Relaxed structures from a DFT study of Cl substituting for Ru at the coincidence interface of RuAl(110) with Si-terminated 3C-SiC(111)

They can include metastable forms and reference structures, such as a clean host or a free molecule. Learned potentials proposed many of the starting structures, and made any amorphous part.

A periodic cell (Al64ClRu63), relaxed in r2SCAN:
128
Lattice="11.9321 0 0 0 11.9321 0 0 0 11.9321" pbc="T T T"
Ru 2.989 2.988 0.009
Ru 5.959 2.982 0.004
Ru 8.938 2.966 0.007
Ru 2.981 5.957 0.004
Ru 5.969 5.97 0.003
Ru 8.945 5.954 0.003
Ru 2.966 8.938 0.008
Ru 5.955 8.942 0.004
Ru 8.949 8.949 0.008
Al 4.468 1.487 1.5
Al 7.439 1.488 1.503
Al 1.485 4.465 1.499
Al 4.486 4.484 1.492
Al 7.45 4.472 1.49
Al 10.445 4.454 1.484
Al 1.486 7.439 1.502
Al 4.472 7.449 1.49
Al 10.437 7.442 1.493
Al 7.458 7.457 1.49
Al 4.458 10.444 1.484
Al 7.441 10.436 1.492
Al 10.393 10.392 1.534
Al 1.599 1.6 1.637
Al 10.353 1.551 1.576
Al 1.549 10.353 1.573
Ru 0 -0.001 3
Ru 3.026 3.027 3.029
Ru 5.963 2.982 2.991
Ru 8.921 3.005 3.01
Ru 11.922 2.966 2.993
Ru 2.982 5.96 2.989
Ru 5.97 5.97 2.98
Ru 8.949 5.958 2.981
Ru 11.926 5.954 2.986
Ru 3.004 8.921 3.008
Ru 5.96 8.948 2.982
Ru 8.935 8.935 2.996
Ru 11.922 8.95 2.981
Ru 2.966 11.922 2.99
Ru 5.956 11.925 2.986
Ru 8.951 11.921 2.98
Al 1.499 1.499 4.497
Al 4.475 1.48 4.481
Al 7.457 1.479 4.473
Al 10.425 1.488 4.492
Al 1.479 4.475 4.481
Al 4.497 4.496 4.491
Al 7.448 4.483 4.48
Al 10.439 4.473 4.481
Al 4.482 7.449 4.479
Al 1.479 7.456 4.471
Al 7.459 7.459 4.469
Al 10.439 7.456 4.472
Al 1.488 10.425 4.492
Al 4.474 10.438 4.481
Al 7.456 10.439 4.473
Al 10.437 10.436 4.489
Ru -0.001 0 5.999
Ru 2.993 2.992 5.966
Ru 5.971 2.976 5.959
Ru 8.938 2.983 5.969
Ru 11.926 2.983 5.972
Ru 2.976 5.971 5.958
Ru 5.978 5.979 5.952
Ru 8.948 5.97 5.96
Ru 11.927 5.97 5.961
Ru 2.983 8.938 5.968
Ru 5.97 8.947 5.959
Ru 8.947 8.947 5.971
Ru 11.925 8.942 5.974
Ru 2.984 11.926 5.971
Ru 5.969 11.927 5.961
Ru 8.942 11.925 5.975
Al 1.502 1.501 7.449
Al 4.488 1.478 7.442
Al 1.479 4.488 7.442
Al 4.512 4.513 7.418
Al 7.437 4.496 7.435
Al 10.437 4.486 7.444
Al 4.495 7.438 7.436
Al 7.449 7.449 7.449
Al 4.486 10.436 7.444
Al 7.448 1.479 7.456
Al 10.429 1.486 7.461
Al 1.479 7.448 7.456
Al 10.439 7.448 7.458
Al 1.486 10.429 7.461
Al 7.448 10.438 7.457
Al 10.445 10.444 7.471
Ru 5.963 2.991 8.938
Ru 8.902 3.026 8.904
Ru 11.92 2.987 8.94
Ru 3.056 3.056 8.873
Ru 2.991 5.963 8.938
Ru 8.941 5.962 8.949
Ru 11.926 5.957 8.949
Ru 3.024 8.902 8.904
Ru 5.961 8.94 8.947
Ru 8.921 8.921 8.925
Ru 2.987 11.92 8.941
Ru 5.957 11.925 8.948
Ru 0.019 0.02 9.003
Ru 5.971 5.971 8.955
Ru 11.922 8.94 8.96
Ru 8.939 11.921 8.963
Al 10.292 1.598 10.332
Al 1.676 1.675 10.255
Al 1.595 10.293 10.334
Al 4.479 1.502 10.429
Al 7.433 1.498 10.431
Al 1.501 4.478 10.429
Al 10.431 4.465 10.445
Al 1.497 7.435 10.432
Al 10.428 7.44 10.443
Al 4.467 10.428 10.445
Al 7.438 10.425 10.443
Al 10.356 10.353 10.383
Al 4.487 4.487 10.452
Al 7.448 4.474 10.451
Al 4.473 7.449 10.451
Al 7.457 7.457 10.451
Cl 0.312 0.324 11.622
Ru 2.926 0.021 11.911
Ru 5.929 -0.001 11.93
Ru 8.929 0 11.93
Ru 0.021 2.921 11.909
Ru -0.001 5.927 11.93
Ru 0 8.931 11.931

A periodic cell (Al78C80ClRu77Si80), relaxed in r2SCAN with the first 66 atoms held:
316
Lattice="-8.9482 8.4365 0 -5.9655 -12.6547 0 -0.5415 -0.1772 22.9711" pbc="T T T"
Si -8.289 -10.577 20.204
Si -5.266 -9.76 20.234
Si -10.53 -8.459 20.198
Si -4.512 -6.818 20.2
Si -12.781 -6.377 20.186
Si -9.772 -5.571 20.23
Si -6.78 -4.674 20.187
Si -14.988 -4.277 20.176
Si -3.815 -3.89 20.176
Si -11.979 -3.455 20.225
Si -9.026 -2.583 20.207
Si -6.049 -1.75 20.206
Si -3.044 -0.958 20.249
Si -11.249 -0.465 20.199
Si -8.294 0.38 20.213
Si -5.274 1.254 20.211
Si -10.504 2.497 20.154
Si -7.533 3.328 20.23
Si -9.776 5.386 20.202
Si -7.515 -7.658 20.253
C -7.003 -9.369 20.807
C -9.242 -7.257 20.842
C -3.278 -5.556 20.793
C -11.516 -5.171 20.834
C -8.513 -4.281 20.769
C -5.529 -3.414 20.829
C -2.553 -2.675 20.818
C -10.742 -2.168 20.755
C -12.961 -0.067 20.777
C -10.011 0.809 20.804
C -7.011 1.589 20.839
C -9.258 3.713 20.79
C -6.299 4.602 20.774
C -8.579 6.693 20.828
C -6.235 -6.356 20.936
C -13.73 -3.068 20.883
C -7.768 -1.312 20.882
C -4.812 -0.457 20.858
C -1.851 0.372 20.894
C -4.04 2.533 20.858
Ru -6.372 -0.106 22.499
Ru -6.388 -4.475 22.636
Ru -15.377 -4.432 22.608
Ru -3.488 -0.151 22.619
Ru -9.481 -8.559 22.699
Ru -6.478 -8.618 22.744
Ru -3.326 -4.41 22.695
Ru -9.369 -4.341 22.678
Ru -9.439 -0.077 22.74
Al -11.008 1.851 22.734
Al -10.937 -6.439 22.801
Ru -12.351 -4.352 22.76
Al -4.968 -2.362 22.795
Al -2.024 -2.256 22.817
Al -10.909 -2.214 22.808
Al -7.884 -2.237 22.832
Al -7.847 1.945 22.787
Ru -6.439 4.141 22.818
Al -7.944 6.161 22.79
Al -7.885 -10.7 22.891
Al -7.975 -6.51 22.857
Al -4.991 -6.472 22.894
Al -13.923 -2.303 22.874
Ru -12.575 -0.149 22.872
Al -4.851 2.02 22.853
Ru -9.382 3.953 22.886
Al -7.368 -4.187 1.827
Al -4.392 -4.206 1.835
Ru -5.881 -2.087 1.832
Al -4.423 0.017 1.843
Ru -5.879 2.124 1.849
Ru -8.901 2.179 1.816
Ru -8.883 6.316 1.83
Ru -5.902 -10.551 1.901
Al -10.321 -8.415 1.903
Al -7.415 -8.412 1.858
Ru -11.859 -6.31 1.892
Ru -8.898 -6.273 1.887
Ru -5.918 -6.305 1.927
Al -13.354 -4.207 1.893
Al -10.405 -4.174 1.907
Ru -11.871 -2.065 1.884
Ru -8.871 -2.09 1.855
Ru -2.934 -2.067 1.859
Al -10.333 0.017 1.898
Al -7.377 0.025 1.853
Al -1.395 -0.003 1.875
Ru -11.869 2.103 1.898
Ru -2.895 2.094 1.899
Al -10.454 4.251 1.949
Al -4.478 -8.424 1.978
Al -7.35 4.243 1.986
Ru -5.903 0.013 3.945
Al -7.361 -10.547 4.011
Ru -8.863 -8.428 3.98
Ru -5.924 -8.427 4.01
Al -10.377 -6.313 4.002
Al -7.397 -6.303 4.005
Al -4.41 -6.312 4.03
Ru -14.84 -4.222 3.977
Ru -11.877 -4.209 3.993
Ru -8.878 -4.191 3.961
Ru -5.893 -4.189 3.96
Ru -2.945 -4.2 3.998
Al -13.358 -2.093 4.016
Al -10.385 -2.084 3.99
Al -7.39 -2.084 3.974
Al -4.402 -2.086 3.993
Al -1.421 -2.102 3.989
Ru -11.867 0.026 4.004
Ru -8.882 0.032 3.964
Ru -2.905 0.005 3.966
Al -10.377 2.13 3.999
Al -7.407 2.129 3.973
Al -4.412 2.117 3.992
Ru -8.901 4.229 3.995
Ru -5.881 4.228 3.994
Al -7.404 6.328 3.991
Al -10.38 -4.204 6.048
Al -7.391 -4.196 6.048
Al -4.402 0.006 6.024
Ru -5.883 -10.536 6.142
Al -10.365 -8.432 6.063
Al -7.379 -8.432 6.099
Al -4.415 -8.412 6.1
Ru -11.883 -6.315 6.096
Ru -8.871 -6.312 6.088
Ru -5.908 -6.316 6.133
Al -13.373 -4.212 6.092
Al -4.413 -4.207 6.103
Ru -11.88 -2.087 6.131
Ru -8.902 -2.091 6.08
Ru -5.901 -2.102 6.079
Ru -2.894 -2.107 6.128
Al -10.388 0.02 6.085
Al -7.406 0.019 6.054
Al -1.397 -0.003 6.072
Ru -11.865 2.14 6.143
Ru -8.906 2.135 6.116
Ru -5.918 2.113 6.091
Ru -2.889 2.099 6.065
Al -10.384 4.231 6.107
Al -7.401 4.219 6.064
Ru -8.884 6.321 6.135
Ru -8.88 -8.438 8.149
Al -10.358 -6.326 8.146
Ru -8.904 -4.217 8.121
Al -7.422 -2.116 8.133
Ru -5.862 -0.036 8.123
Al -4.384 2.117 8.059
Al -7.373 -10.549 8.194
Ru -5.894 -8.386 8.235
Ru -5.94 -4.255 8.193
Ru -14.855 -4.25 8.222
Ru -11.857 -4.221 8.167
Al -4.406 -2.188 8.177
Al -10.414 -2.07 8.204
Ru -8.898 0.033 8.167
Ru -2.929 -0.037 8.162
Ru -11.893 0.069 8.23
Al -7.4 2.106 8.199
Ru -8.861 4.235 8.224
Ru -5.917 4.221 8.173
Al -7.419 -6.335 8.258
Al -4.419 -6.302 8.277
Ru -2.898 -4.205 8.269
Al -13.338 -2.089 8.279
Al -1.407 -2.122 8.311
Al -10.37 2.129 8.297
Al -7.393 6.35 8.283
Al -10.34 -8.428 10.118
Al -7.406 -0.081 10.122
Al -7.425 -8.491 10.181
Al -7.525 -4.204 10.173
Al -4.511 -4.229 10.153
Al -13.257 -4.141 10.184
Al -10.345 -4.126 10.181
Al -4.274 -0.366 10.16
Al -1.471 0.011 10.216
Al -10.419 0.06 10.211
Al -10.254 4.175 10.218
Al -7.405 4.28 10.208
Al -4.439 -8.454 10.274
Ru -8.903 -2.096 10.263
Ru -5.971 -2.117 10.265
Ru -2.913 2.088 10.276
Ru -5.912 -10.559 10.356
Ru -11.794 -6.373 10.362
Ru -9.026 -6.283 10.361
Ru -11.819 -2.074 10.449
Ru -8.789 2.044 10.504
Ru -11.975 2.186 10.619
Ru -6.08 -6.29 10.819
Ru -8.823 6.523 10.775
Ru -2.876 -2.37 10.896
Cl -5.251 1.672 10.891
Si -10.413 2.407 12.522
Si -8.316 -10.527 12.58
Si -5.371 -9.774 12.578
Si -4.505 -6.827 12.601
Si -12.747 -6.372 12.557
Si -9.736 -5.492 12.576
Si -15.016 -4.179 12.614
Si -12.004 -3.291 12.614
Si -9.038 -2.528 12.611
Si -6.084 -1.65 12.573
Si -11.321 -0.581 12.63
Si -8.335 0.478 12.623
Si -7.65 3.288 12.619
Si -10.562 -8.414 12.695
Si -7.584 -7.571 12.653
Si -6.784 -4.62 12.673
Si -3.858 -3.786 12.664
Si -3.099 -0.78 12.712
Si -9.817 5.432 12.669
Si -5.331 1.32 13.01
C -3.283 -5.509 13.145
C -6.28 -6.343 13.205
C -11.51 -5.057 13.19
C -2.59 -2.522 13.236
C -8.536 6.729 13.171
C -7.078 -9.271 13.285
C -9.297 -7.178 13.313
C -8.517 -4.225 13.286
C -5.556 -3.359 13.297
C -13.755 -2.985 13.311
C -7.793 -1.237 13.274
C -4.826 -0.403 13.331
C -13.045 -0.076 13.268
C -1.827 0.433 13.298
C -10.074 0.746 13.3
C -9.335 3.761 13.31
C -6.359 4.587 13.268
C -10.732 -2.167 13.401
C -7.076 1.674 13.386
C -4.062 2.562 13.394
Si -3.301 -5.539 15.108
Si -11.519 -5.087 15.12
Si -8.544 6.711 15.133
Si -7.058 -9.293 15.169
Si -9.286 -7.191 15.195
Si -6.286 -6.365 15.154
Si -8.532 -4.238 15.168
Si -5.563 -3.392 15.174
Si -13.763 -2.984 15.175
Si -2.593 -2.551 15.172
Si -10.762 -2.153 15.225
Si -7.799 -1.274 15.165
Si -4.817 -0.434 15.227
Si -13.026 -0.058 15.155
Si -1.826 0.413 15.181
Si -10.048 0.776 15.171
Si -7.071 1.669 15.248
Si -9.311 3.758 15.175
Si -6.326 4.599 15.163
Si -4.053 2.539 15.255
C -5.037 -5.104 15.74
C -6.549 -10.989 15.801
C -8.769 -8.868 15.848
C -5.798 -8.05 15.792
C -11.036 -6.78 15.773
C -8.017 -5.938 15.785
C -13.266 -4.691 15.76
C -10.268 -3.856 15.816
C -7.285 -2.975 15.797
C -4.31 -2.134 15.801
C -12.512 -1.735 15.813
C -1.331 -1.304 15.767
C -9.518 -0.886 15.829
C -6.548 -0.027 15.838
C -3.555 0.818 15.835
C -11.781 1.218 15.766
C -8.813 2.067 15.807
C -5.809 2.929 15.838
C -11.046 4.184 15.76
C -8.059 5.023 15.777
Si -6.544 -10.995 17.687
Si -8.772 -8.877 17.725
Si -5.79 -8.062 17.697
Si -11.031 -6.788 17.675
Si -8.022 -5.951 17.691
Si -5.043 -5.115 17.654
Si -13.259 -4.689 17.665
Si -10.27 -3.852 17.703
Si -7.287 -2.988 17.684
Si -4.309 -2.15 17.697
Si -12.504 -1.735 17.695
Si -1.328 -1.318 17.683
Si -9.521 -0.884 17.696
Si -6.546 -0.03 17.717
Si -3.555 0.81 17.718
Si -11.769 1.21 17.664
Si -8.789 2.059 17.69
Si -5.801 2.929 17.709
Si -11.034 4.171 17.665
Si -8.047 5.01 17.68
C -8.273 -10.588 18.327
C -5.284 -9.765 18.321
C -10.515 -8.467 18.305
C -7.506 -7.625 18.345
C -4.548 -6.795 18.3
C -12.775 -6.376 18.292
C -9.767 -5.548 18.319
C -6.768 -4.69 18.289
C -15.004 -4.262 18.291
C -3.814 -3.847 18.281
C -12.015 -3.441 18.312
C -9.008 -2.579 18.314
C -6.037 -1.727 18.322
C -3.062 -0.895 18.339
C -11.254 -0.47 18.292
C -8.278 0.373 18.325
C -5.285 1.236 18.33
C -10.526 2.476 18.273
C -7.537 3.314 18.315
C -9.781 5.425 18.291

A periodic cell (Al78C80ClRu77Si80), relaxed in r2SCAN with the first 66 atoms held:
316
Lattice="-8.9482 8.4365 0 -5.9655 -12.6547 0 -0.5415 -0.1772 22.9711" pbc="T T T"
Si -8.289 -10.577 20.204
Si -5.266 -9.76 20.234
Si -10.53 -8.459 20.198
Si -4.512 -6.818 20.2
Si -12.781 -6.377 20.186
Si -9.772 -5.571 20.23
Si -6.78 -4.674 20.187
Si -14.988 -4.277 20.176
Si -3.815 -3.89 20.176
Si -11.979 -3.455 20.225
Si -9.026 -2.583 20.207
Si -6.049 -1.75 20.206
Si -3.044 -0.958 20.249
Si -11.249 -0.465 20.199
Si -8.294 0.38 20.213
Si -5.274 1.254 20.211
Si -10.504 2.497 20.154
Si -7.533 3.328 20.23
Si -9.776 5.386 20.202
Si -7.515 -7.658 20.253
C -7.003 -9.369 20.807
C -9.242 -7.257 20.842
C -3.278 -5.556 20.793
C -11.516 -5.171 20.834
C -8.513 -4.281 20.769
C -5.529 -3.414 20.829
C -2.553 -2.675 20.818
C -10.742 -2.168 20.755
C -12.961 -0.067 20.777
C -10.011 0.809 20.804
C -7.011 1.589 20.839
C -9.258 3.713 20.79
C -6.299 4.602 20.774
C -8.579 6.693 20.828
C -6.235 -6.356 20.936
C -13.73 -3.068 20.883
C -7.768 -1.312 20.882
C -4.812 -0.457 20.858
C -1.851 0.372 20.894
C -4.04 2.533 20.858
Ru -6.372 -0.106 22.499
Ru -6.388 -4.475 22.636
Ru -15.377 -4.432 22.608
Ru -3.488 -0.151 22.619
Ru -9.481 -8.559 22.699
Ru -6.478 -8.618 22.744
Ru -3.326 -4.41 22.695
Ru -9.369 -4.341 22.678
Ru -9.439 -0.077 22.74
Al -11.008 1.851 22.734
Al -10.937 -6.439 22.801
Ru -12.351 -4.352 22.76
Al -4.968 -2.362 22.795
Al -2.024 -2.256 22.817
Al -10.909 -2.214 22.808
Al -7.884 -2.237 22.832
Al -7.847 1.945 22.787
Ru -6.439 4.141 22.818
Al -7.944 6.161 22.79
Al -7.885 -10.7 22.891
Al -7.975 -6.51 22.857
Al -4.991 -6.472 22.894
Al -13.923 -2.303 22.874
Ru -12.575 -0.149 22.872
Al -4.851 2.02 22.853
Ru -9.382 3.953 22.886
Al -7.363 -4.18 1.825
Al -4.383 -4.199 1.832
Ru -5.874 -2.081 1.83
Al -4.415 0.024 1.845
Ru -8.895 2.186 1.816
Ru -8.878 6.324 1.832
Ru -5.9 -10.54 1.909
Al -10.317 -8.407 1.903
Al -7.408 -8.405 1.861
Ru -11.855 -6.305 1.896
Ru -8.893 -6.267 1.887
Ru -5.912 -6.297 1.925
Al -13.354 -4.2 1.892
Al -10.399 -4.168 1.902
Ru -11.869 -2.056 1.881
Ru -8.864 -2.082 1.853
Ru -2.928 -2.059 1.859
Al -10.326 0.024 1.896
Al -7.368 0.032 1.854
Al -1.387 0.004 1.881
Ru -11.861 2.111 1.9
Ru -5.872 2.133 1.851
Ru -2.889 2.102 1.905
Al -4.474 -8.415 1.98
Al -10.448 4.26 1.95
Al -7.343 4.251 1.988
Ru -5.884 0.032 3.949
Al -7.361 -10.531 4.033
Ru -8.855 -8.415 3.982
Ru -5.912 -8.413 4.017
Al -10.366 -6.3 4.001
Al -7.383 -6.292 4.006
Al -4.399 -6.302 4.031
Ru -14.83 -4.203 3.986
Ru -11.871 -4.194 3.986
Ru -8.867 -4.179 3.954
Ru -5.875 -4.18 3.952
Ru -2.934 -4.186 3.998
Al -13.343 -2.075 4.021
Al -10.379 -2.071 3.974
Al -7.368 -2.071 3.969
Al -4.387 -2.07 3.992
Al -1.409 -2.086 3.991
Ru -11.852 0.043 4.003
Ru -8.87 0.046 3.96
Ru -2.892 0.019 3.975
Al -10.362 2.147 4.005
Al -7.398 2.142 3.977
Al -4.391 2.13 4.004
Ru -8.89 4.245 3.996
Ru -5.869 4.237 3.998
Al -7.395 6.341 3.991
Al -10.363 -4.19 6.037
Al -7.374 -4.177 6.027
Al -7.386 0.03 6.039
Al -4.373 0.014 6.049
Ru -5.859 -10.517 6.147
Al -10.352 -8.416 6.074
Al -7.364 -8.418 6.097
Al -4.389 -8.393 6.098
Ru -11.869 -6.296 6.096
Ru -8.855 -6.298 6.083
Ru -5.887 -6.299 6.138
Al -13.352 -4.186 6.093
Al -4.391 -4.186 6.106
Ru -11.847 -2.066 6.131
Ru -8.897 -2.07 6.051
Ru -5.87 -2.087 6.093
Ru -2.874 -2.088 6.131
Al -1.387 0.023 6.096
Al -10.368 0.051 6.082
Ru -5.894 2.134 6.083
Ru -2.891 2.113 6.109
Ru -11.852 2.164 6.146
Ru -8.883 2.158 6.123
Al -10.367 4.248 6.109
Al -7.382 4.24 6.067
Ru -8.868 6.347 6.143
Ru -8.847 -8.42 8.15
Al -10.332 -6.312 8.144
Ru -8.868 -4.191 8.105
Al -7.424 -2.071 8.062
Ru -5.857 0.02 8.127
Al -7.339 -10.533 8.198
Ru -5.859 -8.366 8.227
Ru -14.814 -4.217 8.234
Ru -11.82 -4.19 8.156
Ru -5.927 -4.201 8.199
Al -4.377 -2.104 8.205
Al -10.361 -2.04 8.213
Ru -2.891 -0.036 8.204
Ru -11.853 0.099 8.227
Ru -8.854 0.053 8.167
Al -4.41 2.139 8.15
Al -7.371 2.177 8.209
Ru -8.848 4.281 8.226
Ru -5.902 4.27 8.159
Al -7.393 -6.324 8.253
Al -4.4 -6.266 8.29
Ru -2.888 -4.155 8.269
Al -13.287 -2.061 8.275
Al -1.38 -2.081 8.338
Al -10.35 2.169 8.296
Al -7.366 6.382 8.288
Al -10.368 -8.473 10.112
Al -7.566 -4.293 10.142
Al -7.38 0.204 10.095
Al -7.371 -8.442 10.178
Al -4.458 -4.186 10.152
Al -13.209 -4.108 10.185
Al -10.294 -4.11 10.173
Al -1.436 0.045 10.241
Al -10.37 0.095 10.212
Al -4.294 0.073 10.198
Al -10.241 4.218 10.217
Al -7.334 4.286 10.203
Ru -5.847 -10.514 10.346
Al -4.393 -8.433 10.267
Ru -8.811 -2.058 10.318
Ru -5.787 2.084 10.344
Ru -2.845 2.149 10.261
Ru -11.761 -6.314 10.351
Ru -9.015 -6.341 10.372
Ru -11.747 -2.051 10.44
Ru -8.8 2.141 10.535
Ru -11.937 2.186 10.606
Ru -6.033 -6.185 10.776
Cl -6.416 -1.863 10.839
Ru -8.755 6.561 10.794
Ru -2.79 -2.285 10.853
Si -10.413 2.409 12.53
Si -8.337 -10.545 12.578
Si -5.379 -9.765 12.578
Si -7.626 -7.585 12.639
Si -4.512 -6.815 12.589
Si -12.747 -6.389 12.554
Si -9.764 -5.536 12.576
Si -15.024 -4.203 12.625
Si -3.859 -3.773 12.621
Si -12.008 -3.301 12.613
Si -9.073 -2.545 12.643
Si -11.327 -0.583 12.627
Si -5.396 1.329 12.61
Si -7.629 3.247 12.617
Si -10.594 -8.506 12.672
Si -6.809 -4.668 12.691
Si -3.133 -0.783 12.673
Si -8.352 0.479 12.666
Si -9.821 5.431 12.657
Si -6.114 -1.683 12.957
C -3.295 -5.5 13.138
C -6.301 -6.375 13.21
C -11.523 -5.067 13.193
C -2.601 -2.52 13.218
C -8.539 6.715 13.178
C -7.094 -9.283 13.27
C -9.342 -7.225 13.309
C -8.542 -4.253 13.291
C -5.573 -3.397 13.323
C -13.767 -2.988 13.297
C -7.837 -1.255 13.35
C -4.858 -0.394 13.298
C -13.053 -0.071 13.26
C -1.846 0.419 13.283
C -10.092 0.738 13.31
C -4.092 2.493 13.34
C -9.333 3.76 13.303
C -6.368 4.572 13.258
C -10.753 -2.171 13.413
C -7.086 1.645 13.397
Si -3.306 -5.539 15.104
Si -11.529 -5.096 15.122
Si -8.547 6.702 15.132
Si -7.074 -9.304 15.16
Si -9.308 -7.218 15.188
Si -6.299 -6.385 15.157
Si -8.548 -4.258 15.176
Si -5.565 -3.419 15.208
Si -13.773 -2.989 15.169
Si -2.597 -2.551 15.156
Si -10.778 -2.16 15.238
Si -7.826 -1.279 15.231
Si -4.83 -0.417 15.21
Si -13.035 -0.059 15.152
Si -1.837 0.403 15.169
Si -10.058 0.777 15.181
Si -7.067 1.657 15.23
Si -4.078 2.504 15.203
Si -9.312 3.752 15.17
Si -6.332 4.59 15.155
C -5.044 -5.123 15.748
C -6.559 -10.999 15.792
C -8.79 -8.895 15.829
C -5.809 -8.064 15.792
C -11.048 -6.788 15.775
C -8.033 -5.958 15.782
C -13.274 -4.695 15.759
C -10.279 -3.864 15.821
C -7.296 -2.993 15.812
C -4.319 -2.134 15.789
C -12.526 -1.739 15.812
C -1.336 -1.309 15.762
C -3.564 0.806 15.824
C -11.792 1.217 15.767
C -8.817 2.061 15.807
C -5.813 2.919 15.825
C -11.052 4.184 15.753
C -8.062 5.016 15.777
C -9.542 -0.889 15.85
C -6.556 -0.034 15.852
Si -6.551 -11.001 17.681
Si -8.783 -8.89 17.71
Si -5.797 -8.07 17.697
Si -11.037 -6.794 17.674
Si -8.031 -5.962 17.689
Si -5.047 -5.124 17.66
Si -13.265 -4.692 17.664
Si -10.276 -3.858 17.707
Si -7.293 -2.998 17.697
Si -4.312 -2.152 17.692
Si -12.513 -1.738 17.695
Si -1.332 -1.322 17.679
Si -9.533 -0.886 17.711
Si -6.548 -0.031 17.724
Si -3.562 0.804 17.71
Si -11.776 1.209 17.665
Si -8.792 2.058 17.687
Si -5.802 2.924 17.697
Si -11.038 4.169 17.66
Si -8.05 5.005 17.678
C -8.279 -10.595 18.323
C -5.292 -9.771 18.321
C -10.52 -8.472 18.303
C -7.515 -7.636 18.34
C -4.555 -6.802 18.302
C -12.78 -6.379 18.293
C -9.772 -5.553 18.321
C -6.774 -4.701 18.292
C -15.009 -4.266 18.289
C -3.819 -3.85 18.278
C -12.021 -3.443 18.312
C -9.014 -2.583 18.318
C -6.04 -1.733 18.324
C -3.066 -0.899 18.336
C -11.264 -0.471 18.295
C -8.283 0.37 18.328
C -5.288 1.233 18.33
C -10.531 2.474 18.272
C -7.538 3.31 18.314
C -9.784 5.422 18.29
